Relaxed point defects in WO3 (P21/c)

Each is one defect in a periodic cell, named by the atoms that it adds and removes. Nearby atoms may have rearranged, and its site needn't be the most stable one. Unless it was free, the lattice is the bulk crystal's, which may come from another functional.

Ta in place of one W atom (O48TaW15, atomic moments summing to 0.8 μB), loosely relaxed in r2SCAN:
64
Lattice="7.3412 -7.5537 -0.0122 -7.3412 -7.5537 0.0122 7.235 0 -7.7516" pbc="T T T"
O 8.826 -11.599 -7.714
O 5.593 -7.621 -7.706
O 12.958 -7.604 -7.725
O 8.822 -4.048 -7.714
O 3.582 -11.592 -6.074
W 5.409 -11.154 -6.064
O 2.032 -9.521 -6.055
O 9.375 -9.515 -6.057
W 1.774 -7.756 -6.062
W 9.11 -7.75 -6.073
O 3.594 -4.064 -6.075
W 5.399 -3.579 -6.05
O 3.59 -7.263 -5.998
O 10.878 -7.218 -6.004
O 5.751 -13.067 -5.899
O 5.722 -5.609 -5.901
O 5.148 -9.381 -5.693
O 5.118 -1.845 -5.696
W 1.737 -11.519 -5.55
O 7.291 -11.011 -5.587
O 7.266 -7.841 -5.585
W 5.449 -7.364 -5.583
Ta -1.888 -7.339 -5.57
O 1.506 -5.732 -5.588
O 8.821 -5.733 -5.595
O 7.272 -3.489 -5.582
O -0.014 -7.863 -5.534
W 1.741 -3.963 -5.549
O 5.201 -11.378 -3.901
O 1.991 -7.82 -3.914
O 9.32 -7.832 -3.929
O 5.211 -3.848 -3.91
O 2.033 -11.255 -3.836
O 5.249 -7.304 -3.827
O 2.038 -3.702 -3.834
O -2.073 -7.286 -3.722
O -0.031 -11.609 -2.166
W 5.493 -11.132 -2.186
W 1.783 -7.779 -2.159
W 9.106 -7.778 -2.18
O 7.314 -7.248 -2.168
O -0.029 -4.057 -2.172
W 5.493 -3.577 -2.192
O 2.112 -13.289 -2.058
O -1.603 -9.365 -2.135
O 5.746 -9.361 -2.146
O -0.018 -7.251 -2.122
O 2.113 -5.736 -2.053
O 1.505 -9.513 -1.843
O 1.499 -1.958 -1.837
W 1.834 -11.558 -1.701
O 3.637 -11.037 -1.683
O -3.712 -7.832 -1.707
O 3.645 -7.84 -1.73
W 5.457 -7.355 -1.702
W -1.9 -7.339 -1.697
O -2.128 -5.572 -1.67
O 5.21 -5.589 -1.723
W 1.832 -4.004 -1.702
O 3.637 -3.488 -1.688
O -1.589 -11.064 -0.05
O 1.62 -7.493 -0.052
O -5.721 -7.486 -0.037
O -1.579 -3.522 -0.037

Ta in place of one W atom (O48TaW15, charge +2, atomic moments summing to 0.9 μB), loosely relaxed in r2SCAN:
64
Lattice="7.3412 -7.5537 -0.0122 -7.3412 -7.5537 0.0122 7.235 0 -7.7516" pbc="T T T"
O 8.828 -11.573 -7.712
O 5.575 -7.811 -7.733
O 12.828 -7.591 -7.66
O 8.942 -4.048 -7.697
O 5.657 -3.206 -7.691
W 5.427 -10.995 -6.134
W 1.763 -7.738 -6.055
W 9.119 -7.74 -6.054
O 5.694 -5.557 -6.08
O 3.644 -11.552 -5.989
O 1.985 -9.508 -6.01
O 9.349 -9.506 -5.999
O 3.576 -7.277 -6
O 3.613 -3.987 -6.048
O 5.712 -13.036 -5.925
O 10.938 -7.266 -5.879
W 5.393 -3.471 -5.835
O 5.13 -9.308 -5.689
O 7.259 -7.78 -5.673
O 7.259 -11.015 -5.62
O -0.107 -7.78 -5.62
W 5.449 -7.245 -5.575
O 1.51 -5.716 -5.64
O 8.878 -5.722 -5.627
W 1.737 -3.953 -5.556
O 7.263 -3.511 -5.59
W 5.457 -14.759 -5.529
W 1.773 -11.513 -5.549
O 5.142 -1.777 -5.462
O 1.932 -7.796 -3.918
O 9.215 -7.82 -3.896
O 5.21 -3.983 -3.915
O 1.989 -11.291 -3.823
O 5.311 -11.189 -3.834
O -2.013 -7.09 -3.765
O 5.294 -7.068 -3.839
O 1.999 -3.766 -3.831
O 5.627 -10.026 -3.212
O -1.562 -9.365 -2.369
O -0.064 -11.606 -2.162
W 1.799 -7.803 -2.163
W 5.474 -3.578 -2.188
O 7.142 -7.601 -2.122
O 0.008 -7.287 -2.059
O 0.02 -4.12 -2.078
W 1.75 -0.283 -2.136
O 1.981 -13.348 -2.022
O 2.224 -5.785 -2.014
O 1.519 -9.53 -1.861
O 3.787 -8.024 -1.907
O -3.698 -7.894 -1.797
O 3.663 -3.425 -1.776
O 1.557 -2.018 -1.836
W 1.8 -11.589 -1.701
O 3.595 -11.079 -1.733
W -1.868 -7.549 -1.685
W 1.849 -4.062 -1.693
Ta -1.859 -3.89 -1.652
W 5.406 -7.218 -1.621
O -2.164 -5.711 -1.504
O 5.156 -5.483 -1.525
O -1.596 -10.859 -0.117
O 1.791 -7.53 -0.053
O -5.722 -7.523 -0.046

Mn in place of one W atom (MnO48W15, charge +1), loosely relaxed in r2SCAN:
64
Lattice="7.3412 -7.5537 -0.0122 -7.3412 -7.5537 0.0122 7.235 0 -7.7516" pbc="T T T"
O 8.825 -11.583 -7.704
O 5.632 -7.628 -7.673
O 12.928 -7.64 -7.744
O 8.837 -4.029 -7.697
W 1.831 -7.697 -6.053
O 3.609 -11.586 -6.043
W 5.39 -11.049 -6.028
O 1.926 -9.497 -5.999
O 9.326 -9.52 -6.007
W 9.219 -7.722 -6.042
O 11.079 -7.359 -6.016
O 3.585 -7.309 -6.039
O 3.572 -4.052 -6.039
W 5.389 -3.505 -6.049
O 5.686 -13.262 -5.923
O 5.685 -5.58 -5.932
O 5.144 -9.334 -5.693
O 5.17 -1.805 -5.676
O 7.236 -11.123 -5.575
O -0.273 -7.79 -5.639
O 7.317 -7.779 -5.597
W 5.54 -7.303 -5.573
O 1.46 -5.765 -5.606
O 8.959 -5.752 -5.609
W 1.742 -3.965 -5.555
O 7.254 -3.588 -5.575
W 1.732 -11.502 -5.547
Mn -1.859 -7.279 -5.541
O 1.893 -7.813 -3.951
O 5.218 -11.439 -3.931
O 9.386 -7.807 -3.93
O -2.103 -7.268 -3.948
O 5.197 -3.852 -3.916
O 2.01 -11.249 -3.834
O 5.263 -7.266 -3.848
O 2.003 -3.726 -3.837
O -0.037 -11.59 -2.165
W 5.491 -11.144 -2.205
O -1.629 -9.359 -2.166
O 5.709 -9.376 -2.19
W 1.78 -7.776 -2.181
W 9.117 -7.773 -2.184
O -0.044 -7.28 -2.151
O 7.32 -7.29 -2.193
W 5.489 -3.591 -2.208
O -0.04 -4.042 -2.142
O 2.089 -13.288 -2.037
O 2.079 -5.735 -2.041
O 1.517 -9.506 -1.835
O 3.635 -7.822 -1.817
O 1.527 -1.958 -1.849
W 1.828 -11.552 -1.693
O 3.636 -11.068 -1.704
O -3.681 -7.825 -1.733
W 5.465 -7.358 -1.69
O -2.115 -5.617 -1.725
O 5.241 -5.582 -1.707
W 1.833 -4 -1.686
O 3.639 -3.51 -1.693
W -1.87 -7.386 -1.631
O -1.601 -11.062 -0.019
O -5.732 -7.491 -0.025
O 1.722 -7.492 -0.019
O -1.628 -3.489 -0.047

Mn in place of one W atom (MnO48W15, charge -1, atomic moments summing to 1.9 μB), loosely relaxed in r2SCAN:
64
Lattice="7.3412 -7.5537 -0.0122 -7.3412 -7.5537 0.0122 7.235 0 -7.7516" pbc="T T T"
O 8.814 -11.589 -7.711
O 12.93 -7.603 -7.701
O 8.806 -4.048 -7.713
O 3.578 -11.588 -6.075
W 9.174 -7.696 -6.063
O 3.602 -3.951 -6.082
W 5.415 -3.493 -6.061
W 5.408 -11.167 -6.049
O 1.937 -9.525 -6.017
O 9.291 -9.504 -6.029
W 1.692 -7.726 -6.031
O 3.587 -7.368 -6.005
O 10.934 -7.303 -5.971
O 5.674 -13.232 -5.934
O 5.651 -5.576 -5.911
O 5.223 -1.761 -5.751
O 5.19 -9.428 -5.717
O 7.242 -7.78 -5.653
O -0.074 -7.709 -5.575
Mn -1.892 -7.321 -5.582
W 5.437 -7.318 -5.579
O 1.625 -5.707 -5.583
O 8.868 -5.718 -5.591
W 1.744 -11.484 -5.538
O 7.261 -11.151 -5.545
W 1.762 -3.92 -5.539
O 7.255 -3.542 -5.539
O 5.189 -11.421 -3.914
O 1.996 -7.83 -3.896
O 9.263 -7.817 -3.916
O -2.09 -7.344 -3.932
O 5.18 -3.822 -3.914
O 2.05 -11.241 -3.82
O 5.254 -7.294 -3.827
O 2.055 -3.67 -3.819
O -0.03 -11.62 -2.191
W 5.499 -11.15 -2.201
O 5.733 -9.379 -2.158
W 9.112 -7.779 -2.162
O -0.016 -7.272 -2.168
O -0.027 -4.06 -2.191
W 5.495 -3.609 -2.197
O -1.599 -9.385 -2.142
W 1.791 -7.781 -2.149
O 7.308 -7.263 -2.132
O 2.114 -5.728 -2.055
O 2.104 -13.287 -2.042
O 1.509 -9.521 -1.821
O -3.693 -7.849 -1.792
O -2.124 -5.608 -1.783
O 1.503 -1.966 -1.818
W 1.837 -11.551 -1.695
O 3.647 -11.061 -1.668
O 3.652 -7.851 -1.739
W -1.87 -7.382 -1.733
W 5.464 -7.366 -1.663
O 5.207 -5.588 -1.723
W 1.837 -3.997 -1.696
O 3.644 -3.494 -1.662
O 1.663 -7.459 -0.053
O -1.559 -3.528 -0.059
O -1.564 -11.121 -0.039
O -1.65 -7.598 -0.007
O -5.705 -7.485 -0.033

Mn in place of one W atom (MnO48W15, charge -3, atomic moments summing to 1.9 μB), loosely relaxed in r2SCAN:
64
Lattice="7.3412 -7.5537 -0.0122 -7.3412 -7.5537 0.0122 7.235 0 -7.7516" pbc="T T T"
O 8.77 -11.545 -7.706
O 8.76 -4.023 -7.706
O 12.923 -7.538 -7.648
O 3.553 -11.557 -6.114
W 5.433 -11.281 -6.053
W 9.183 -7.699 -6.061
O 3.594 -3.996 -6.119
O 1.92 -9.511 -6.029
O 9.374 -9.495 -6.034
W 1.684 -7.721 -6.033
O 3.571 -7.346 -6.036
W 5.412 -3.56 -6.023
O 10.945 -7.261 -5.924
O 5.657 -5.624 -5.904
O 5.663 -13.129 -5.809
O 5.199 -9.446 -5.802
O 7.282 -7.803 -5.705
O 5.201 -1.81 -5.696
O -0.079 -7.72 -5.553
Mn -1.904 -7.405 -5.588
W 5.435 -7.42 -5.65
O 1.576 -5.691 -5.596
O 8.86 -5.715 -5.601
W 1.755 -11.49 -5.549
O 7.296 -11.05 -5.53
W 1.758 -3.912 -5.544
O 7.257 -3.547 -5.506
O 5.146 -11.315 -3.891
O 2.022 -7.793 -3.929
O 9.263 -7.796 -3.925
O 5.282 -7.406 -3.89
O 5.141 -3.855 -3.915
O 2.079 -11.239 -3.834
O -2.056 -7.36 -3.816
O 2.086 -3.667 -3.829
O -0.037 -11.619 -2.216
W 5.472 -11.181 -2.172
W 1.812 -7.723 -2.171
W 9.133 -7.728 -2.164
O -0.029 -4.048 -2.214
W 5.469 -3.65 -2.188
O -1.615 -9.424 -2.107
O 0.021 -7.266 -2.148
O 7.3 -7.266 -2.13
O 2.113 -5.706 -2.066
O 2.085 -13.259 -2.047
O 5.751 -9.374 -2.043
O 1.518 -9.5 -1.853
W -1.876 -7.385 -1.855
O 3.668 -7.859 -1.751
O -3.724 -7.826 -1.757
O -2.116 -5.567 -1.792
O 5.198 -5.626 -1.799
O 1.514 -1.949 -1.825
W 1.807 -11.492 -1.694
W 1.808 -3.947 -1.693
O 3.634 -11.052 -1.628
W 5.484 -7.418 -1.641
O 3.637 -3.509 -1.627
O -1.658 -7.579 -0.079
O 1.728 -7.459 -0.056
O -1.541 -11.231 -0.048
O -5.747 -7.467 -0.03
O -1.533 -3.554 -0.013

Mn in place of one W atom (MnO48W15, charge -2, atomic moments summing to 2.9 μB), loosely relaxed in r2SCAN:
64
Lattice="7.3412 -7.5537 -0.0122 -7.3412 -7.5537 0.0122 7.235 0 -7.7516" pbc="T T T"
O 8.806 -11.586 -7.707
O 12.89 -7.564 -7.685
O 8.788 -4.053 -7.711
O 3.552 -11.547 -6.093
W 5.428 -11.268 -6.062
W 9.185 -7.703 -6.06
O 3.601 -3.984 -6.092
O 1.895 -9.522 -6.019
O 9.341 -9.509 -6.031
W 1.675 -7.723 -6.034
O 3.562 -7.38 -6.012
W 5.413 -3.538 -6.034
O 5.642 -13.143 -5.864
O 10.947 -7.304 -5.914
O 5.639 -5.624 -5.949
O 5.213 -9.455 -5.766
O 7.27 -7.795 -5.726
W 5.433 -7.399 -5.652
O 5.22 -1.807 -5.68
O -0.092 -7.702 -5.591
Mn -1.903 -7.375 -5.591
O 1.603 -5.702 -5.574
O 8.883 -5.725 -5.585
W 1.753 -11.489 -5.534
O 7.293 -11.095 -5.535
W 1.762 -3.915 -5.529
O 7.255 -3.58 -5.514
O 5.178 -11.347 -3.889
O 1.971 -7.827 -3.907
O 9.226 -7.826 -3.915
O 5.298 -7.35 -3.888
O 5.171 -3.86 -3.897
O 2.065 -11.237 -3.815
O -2.039 -7.298 -3.822
O 2.078 -3.665 -3.81
O -0.025 -11.624 -2.196
W 5.5 -11.146 -2.173
O -1.593 -9.393 -2.153
W 1.794 -7.775 -2.153
W 9.117 -7.78 -2.155
O -0.021 -4.06 -2.196
W 5.498 -3.603 -2.18
O 5.763 -9.365 -2.112
O 0.015 -7.232 -2.12
O 7.307 -7.229 -2.113
O 2.136 -5.72 -2.057
O 2.112 -13.275 -2.04
W -1.889 -7.332 -1.867
O 1.491 -9.513 -1.822
O 3.661 -7.866 -1.79
O -3.728 -7.845 -1.798
O 5.181 -5.602 -1.762
O 1.483 -1.964 -1.81
W 1.837 -11.541 -1.691
W 5.472 -7.371 -1.67
O -2.142 -5.551 -1.75
W 1.839 -3.992 -1.692
O 3.639 -11.024 -1.646
O 3.639 -3.476 -1.64
O -1.55 -11.171 -0.06
O -1.696 -7.6 -0.1
O 1.737 -7.459 -0.058
O -5.721 -7.472 -0.035
O -1.546 -3.507 -0.03

Mn in place of one W atom (MnO48W15, atomic moments summing to 1 μB), loosely relaxed in r2SCAN:
64
Lattice="7.3412 -7.5537 -0.0122 -7.3412 -7.5537 0.0122 7.235 0 -7.7516" pbc="T T T"
O 8.881 -11.555 -7.72
O 5.629 -7.619 -7.715
O 12.979 -7.645 -7.741
O 8.85 -4.018 -7.715
W 5.409 -11.122 -6.098
O 2.001 -9.519 -6.052
W 1.765 -7.748 -6.081
W 9.106 -7.744 -6.091
O 3.579 -7.292 -6.062
O 10.923 -7.287 -6.083
W 5.401 -3.554 -6.067
O 3.605 -11.629 -6.001
O 9.329 -9.516 -6.049
O 3.577 -4.065 -5.998
O 5.702 -13.146 -5.925
O 5.702 -5.607 -5.898
O 5.117 -9.407 -5.678
O 5.127 -1.814 -5.711
W 1.732 -11.519 -5.565
O 7.23 -11.07 -5.596
O -0.092 -7.832 -5.564
O 7.252 -7.838 -5.585
W -1.896 -7.344 -5.576
W 5.449 -7.347 -5.596
O 1.486 -5.74 -5.622
O 8.835 -5.736 -5.619
W 1.739 -3.974 -5.577
O 7.26 -3.503 -5.617
O 9.366 -7.798 -3.952
O 2.013 -7.804 -3.943
O 5.237 -3.869 -3.933
O 5.242 -11.457 -3.767
O 2.004 -11.247 -3.845
O -2.144 -7.267 -3.838
O 5.209 -7.342 -3.842
O 1.935 -3.712 -3.84
O -0.02 -11.559 -2.152
Mn 5.549 -11.159 -2.219
O -1.66 -9.361 -2.183
W 1.766 -7.748 -2.202
W 9.121 -7.738 -2.211
O -0.045 -7.318 -2.218
O 7.292 -7.345 -2.238
W 5.554 -3.578 -2.23
O 2.069 -13.27 -2.073
O 5.722 -9.501 -2.134
O 2.026 -5.72 -2.075
O -0.108 -3.978 -2.078
O 1.554 -9.504 -1.863
O 1.567 -1.94 -1.859
W 1.947 -11.5 -1.711
O 3.704 -11.068 -1.726
O -3.702 -7.771 -1.709
O 3.638 -7.812 -1.735
W 5.451 -7.376 -1.708
W -1.89 -7.314 -1.682
O -2.062 -5.56 -1.706
O 5.257 -5.615 -1.716
W 1.844 -3.956 -1.712
O 3.631 -3.558 -1.724
O -1.629 -11.044 -0.074
O 1.583 -7.493 -0.059
O -5.765 -7.489 -0.046
O -1.659 -3.539 -0.043

V in place of one W atom (O48VW15, charge +1), loosely relaxed in r2SCAN:
64
Lattice="7.3412 -7.5537 -0.0122 -7.3412 -7.5537 0.0122 7.235 0 -7.7516" pbc="T T T"
O 5.628 -7.781 -7.68
O 12.955 -7.566 -7.693
W 5.409 -11.111 -6.176
O 3.613 -11.587 -6.088
O 1.971 -9.526 -6.068
O 9.351 -9.528 -6.06
W 9.133 -7.751 -6.092
W 1.786 -7.746 -6.085
O 3.602 -4.037 -6.088
O 3.603 -7.34 -6.029
O 10.953 -7.291 -6.012
O 5.701 -5.62 -5.956
W 5.381 -3.544 -5.993
O 5.688 -13.075 -5.826
O 1.527 -5.722 -5.671
O 8.867 -5.734 -5.663
O 7.244 -11.087 -5.593
O 5.161 -9.446 -5.6
O -0.085 -7.787 -5.585
O 7.287 -7.835 -5.616
W 5.475 -7.348 -5.584
W 1.731 -3.952 -5.588
W 9.07 -3.963 -5.616
O 7.251 -3.538 -5.583
O 5.151 -1.815 -5.639
W -1.88 -7.298 -5.519
O 9.344 -7.823 -3.953
O 5.172 -3.932 -3.961
O 1.985 -11.26 -3.883
O 1.997 -7.798 -3.949
O 2.036 -3.723 -3.874
O 5.287 -7.291 -3.835
O -2.083 -7.245 -3.782
O 4.481 -11.381 -3.143
O -1.617 -9.41 -2.267
O -0.051 -4.072 -2.301
W 5.446 -3.59 -2.253
O -0.052 -11.662 -2.204
W 1.81 -7.789 -2.199
W 9.155 -7.785 -2.206
O 7.34 -7.25 -2.159
O 2.104 -13.286 -2.113
O 0 -7.314 -2.142
O 2.103 -5.725 -2.07
O 5.867 -9.38 -2.046
O 3.725 -11.067 -1.927
O 1.549 -9.538 -1.904
V -1.606 -3.475 -1.853
O 1.51 -1.974 -1.884
W 1.751 -11.568 -1.807
O 3.682 -7.843 -1.781
O -3.681 -7.823 -1.739
W 5.495 -7.341 -1.675
O 5.218 -5.575 -1.699
W 1.832 -3.995 -1.745
O 3.632 -3.49 -1.713
W -1.85 -7.335 -1.624
O -2.015 -5.619 -1.462
O 1.699 -11.524 -0.052
O -1.556 -10.956 -0.131
O -5.704 -7.499 -0.056
O 1.672 -7.514 -0.07
O 1.552 -4.022 -0.01
O -1.565 -3.45 -0.01

V in place of one W atom (O48VW15, charge +3), loosely relaxed in r2SCAN:
64
Lattice="7.3412 -7.5537 -0.0122 -7.3412 -7.5537 0.0122 7.235 0 -7.7516" pbc="T T T"
O 8.971 -11.514 -7.676
O 1.676 -7.468 -7.708
O 9.111 -7.431 -7.707
O 8.972 -3.973 -7.678
O 12.711 -8.588 -6.886
O 5.784 -5.728 -6.265
O 5.805 -13.168 -6.155
W 5.431 -4.002 -6.163
W 5.378 -11.275 -6.096
W 1.862 -7.688 -5.964
W 5.511 -7.719 -6
W 9.286 -7.665 -5.965
O 3.589 -11.616 -5.922
O 2.042 -9.46 -5.926
O 9.44 -9.44 -5.925
O 3.624 -7.2 -5.853
O 3.615 -4.005 -5.929
O 7.275 -7.862 -5.781
O 11.041 -7.206 -5.764
O 5.165 -1.779 -5.839
O 7.242 -10.973 -5.717
O 7.217 -3.423 -5.735
O 5.077 -9.436 -5.591
O -0.104 -7.76 -5.625
O 1.494 -5.669 -5.577
O 8.809 -5.687 -5.589
W 1.674 -11.467 -5.539
V -1.739 -7.171 -5.498
W 1.695 -3.903 -5.533
O 5.363 -11.563 -3.956
O 5.418 -7.154 -4.031
O 5.36 -3.882 -4.037
O 1.848 -11.22 -3.811
O 1.882 -7.74 -3.825
O 9.028 -7.727 -3.839
O -1.892 -7.065 -3.794
O 1.874 -3.662 -3.804
O 5.718 -9.36 -2.389
O -1.609 -9.326 -2.342
W 5.396 -7.259 -2.279
W 5.485 -3.527 -2.304
W 5.499 -11.107 -2.249
W 1.777 -7.727 -2.057
W 9.019 -7.739 -2.072
O 1.989 -13.267 -1.997
O -0.065 -11.54 -2.014
O 2.14 -5.703 -2.003
O -0.032 -4.041 -2.017
O 3.636 -11.06 -1.859
O -3.732 -7.785 -1.898
W -1.944 -7.318 -1.901
O -0.017 -7.255 -1.9
O 3.646 -3.434 -1.859
O 1.551 -9.462 -1.76
O 5.174 -5.558 -1.844
O 1.505 -1.924 -1.776
W 1.82 -11.514 -1.678
O 3.746 -7.837 -1.714
O 7.167 -7.342 -1.703
W 1.841 -3.971 -1.685
O -2.151 -5.6 -1.639
O -1.764 -11.02 -0.067
O -1.736 -3.538 -0.106
O -1.806 -7.885 -0.041

V in place of one W atom (O48VW15, atomic moments summing to 0.8 μB), loosely relaxed in r2SCAN:
64
Lattice="7.3412 -7.5537 -0.0122 -7.3412 -7.5537 0.0122 7.235 0 -7.7516" pbc="T T T"
O 8.871 -11.597 -7.709
O 5.659 -7.601 -7.711
O 12.998 -7.633 -7.725
O 8.847 -4.054 -7.704
O 9.343 -9.513 -6.051
W 1.772 -7.747 -6.076
W 9.113 -7.745 -6.087
O 3.585 -7.282 -6.066
O 10.926 -7.28 -6.073
W 5.407 -3.536 -6.075
O 3.596 -11.61 -5.997
W 5.408 -11.099 -6.032
O 2.005 -9.516 -6.045
O 3.591 -4.056 -6.021
O 5.712 -13.152 -5.908
O 5.714 -5.587 -5.918
O 5.133 -9.364 -5.689
O 5.129 -1.803 -5.685
W 1.739 -11.526 -5.551
O 7.27 -11.055 -5.618
O 7.262 -7.823 -5.559
W -1.89 -7.336 -5.557
W 5.453 -7.32 -5.582
O 1.503 -5.746 -5.596
O 8.841 -5.743 -5.604
W 1.753 -3.976 -5.555
O 7.269 -3.495 -5.618
O -0.077 -7.827 -5.544
O 5.265 -11.396 -3.879
O 2.046 -7.833 -3.926
O 9.388 -7.83 -3.936
O 5.242 -3.859 -3.909
O 1.981 -11.26 -3.827
O -2.139 -7.269 -3.816
O 5.201 -7.272 -3.839
O 1.988 -3.712 -3.829
V 5.471 -11.097 -2.263
O 5.619 -9.395 -2.182
W 1.802 -7.768 -2.191
W 9.147 -7.766 -2.2
O -0.027 -7.373 -2.225
O 7.308 -7.4 -2.237
W 5.468 -3.585 -2.195
O 2.007 -13.307 -2.077
O -0.034 -11.528 -2.114
O -1.707 -9.359 -2.143
O 1.993 -5.754 -2.077
O -0.058 -3.947 -2.113
O 1.608 -9.526 -1.832
O 1.616 -1.969 -1.83
W 1.854 -11.536 -1.7
O 3.665 -11.17 -1.737
O 3.642 -7.768 -1.693
O -3.698 -7.725 -1.677
W 5.479 -7.389 -1.691
W -1.859 -7.322 -1.676
O -2.007 -5.563 -1.71
O 5.315 -5.613 -1.715
W 1.759 -3.99 -1.703
O 3.63 -3.611 -1.713
O 1.576 -7.503 -0.056
O -1.642 -11.061 -0.027
O -5.772 -7.502 -0.044
O -1.638 -3.477 -0.043

V in place of one W atom (O48VW15, charge +2, atomic moments summing to 0.8 μB), loosely relaxed in r2SCAN:
64
Lattice="7.3412 -7.5537 -0.0122 -7.3412 -7.5537 0.0122 7.235 0 -7.7516" pbc="T T T"
O 8.81 -11.574 -7.682
O 5.627 -11.025 -7.728
O 8.828 -3.997 -7.685
O 5.656 -7.713 -7.608
W 1.862 -7.73 -6.064
W 9.237 -7.742 -6.093
O 10.987 -7.386 -6.139
O 3.602 -11.612 -6.033
W 5.341 -11.032 -5.997
O 2.032 -9.507 -5.979
O 9.304 -9.537 -6.013
O 3.616 -7.24 -6.024
O 5.763 -5.613 -5.976
O 3.589 -4.051 -6.037
W 5.388 -3.743 -6.044
V 5.578 -0.284 -6.008
O 5.688 -13.26 -5.878
O 5.074 -9.318 -5.603
O -0.11 -7.872 -5.617
O 1.493 -5.747 -5.608
O 8.877 -5.747 -5.633
O 5.128 -1.877 -5.571
W 1.709 -11.523 -5.527
O 7.202 -11.11 -5.529
O 7.257 -7.805 -5.493
W 5.531 -7.376 -5.523
W 1.677 -3.964 -5.532
O 7.253 -3.504 -5.55
O 5.396 -13.889 -4.748
O 9.348 -7.785 -3.958
O 5.186 -11.422 -3.911
O 1.99 -7.791 -3.906
O 5.211 -3.927 -3.885
O 2.012 -11.299 -3.813
O 5.197 -7.206 -3.789
O 2.004 -3.739 -3.826
O -0.116 -7.335 -2.29
W 5.476 -11.145 -2.197
O -1.652 -9.358 -2.195
O 5.663 -9.377 -2.231
W 1.725 -7.765 -2.171
W 9.117 -7.762 -2.218
O 7.308 -7.327 -2.196
W 5.488 -3.577 -2.187
O -0.042 -11.583 -2.119
O -0.047 -4 -2.126
O 2.07 -13.3 -2.004
O 2.018 -5.744 -2.007
O -3.619 -7.786 -1.863
O 1.588 -1.952 -1.866
O 1.537 -9.509 -1.849
W 5.422 -7.366 -1.785
W 1.823 -11.557 -1.669
O 3.644 -11.105 -1.653
O 3.633 -7.785 -1.716
W 1.823 -3.992 -1.672
O 3.65 -3.56 -1.667
O -2.058 -5.625 -1.641
O 5.273 -5.614 -1.627
W -1.851 -7.391 -1.547
O 5.789 -7.84 -0.025
O -5.668 -7.534 -0.038
O 1.556 -7.522 -0.044
O -1.609 -3.481 0

V in place of one W atom (O48VW15, charge -1), loosely relaxed in r2SCAN:
64
Lattice="7.3412 -7.5537 -0.0122 -7.3412 -7.5537 0.0122 7.235 0 -7.7516" pbc="T T T"
O 8.847 -11.584 -7.709
O 5.652 -7.607 -7.703
O 12.99 -7.641 -7.718
O 8.824 -4.042 -7.702
O 9.353 -9.511 -6.054
W 1.775 -7.741 -6.066
W 9.116 -7.739 -6.078
O 3.587 -7.271 -6.058
O 10.928 -7.27 -6.07
O 3.592 -4.066 -6.052
W 5.406 -3.546 -6.06
O 3.598 -11.618 -6.023
W 5.406 -11.108 -6.021
O 2.012 -9.513 -6.048
O 5.722 -13.155 -5.899
O 5.728 -5.588 -5.911
O 5.125 -9.368 -5.698
O 5.118 -1.809 -5.686
W 1.737 -11.519 -5.564
O 7.269 -11.049 -5.588
O -0.078 -7.839 -5.552
O 7.264 -7.836 -5.567
W -1.887 -7.344 -5.565
W 5.458 -7.328 -5.593
O 1.497 -5.741 -5.598
O 8.835 -5.738 -5.606
W 1.75 -3.969 -5.569
O 7.268 -3.487 -5.582
O 5.241 -11.394 -3.875
O 2.032 -7.823 -3.933
O 9.375 -7.819 -3.943
O 5.213 -3.866 -3.91
O 2.006 -11.252 -3.845
O -2.134 -7.291 -3.823
O 5.211 -7.291 -3.849
O 2.014 -3.706 -3.848
V 5.477 -11.087 -2.256
O 5.689 -9.404 -2.187
W 1.78 -7.758 -2.19
W 9.135 -7.76 -2.198
O -0.03 -7.306 -2.21
O 7.311 -7.327 -2.215
W 5.471 -3.59 -2.191
O 2.071 -13.291 -2.068
O -0.035 -11.581 -2.131
O -1.645 -9.376 -2.144
O 2.068 -5.744 -2.067
O -0.046 -4.015 -2.129
O 1.539 -9.504 -1.846
O 1.558 -1.951 -1.844
W 1.871 -11.533 -1.705
O 3.656 -11.096 -1.719
O -3.698 -7.8 -1.691
O 3.643 -7.826 -1.707
W 5.464 -7.401 -1.693
W -1.88 -7.324 -1.676
O -2.081 -5.584 -1.705
O 5.257 -5.631 -1.713
W 1.753 -3.998 -1.711
O 3.631 -3.555 -1.698
O -1.613 -11.081 -0.013
O -5.759 -7.488 -0.032
O 1.585 -7.49 -0.046
O -1.603 -3.489 -0.023
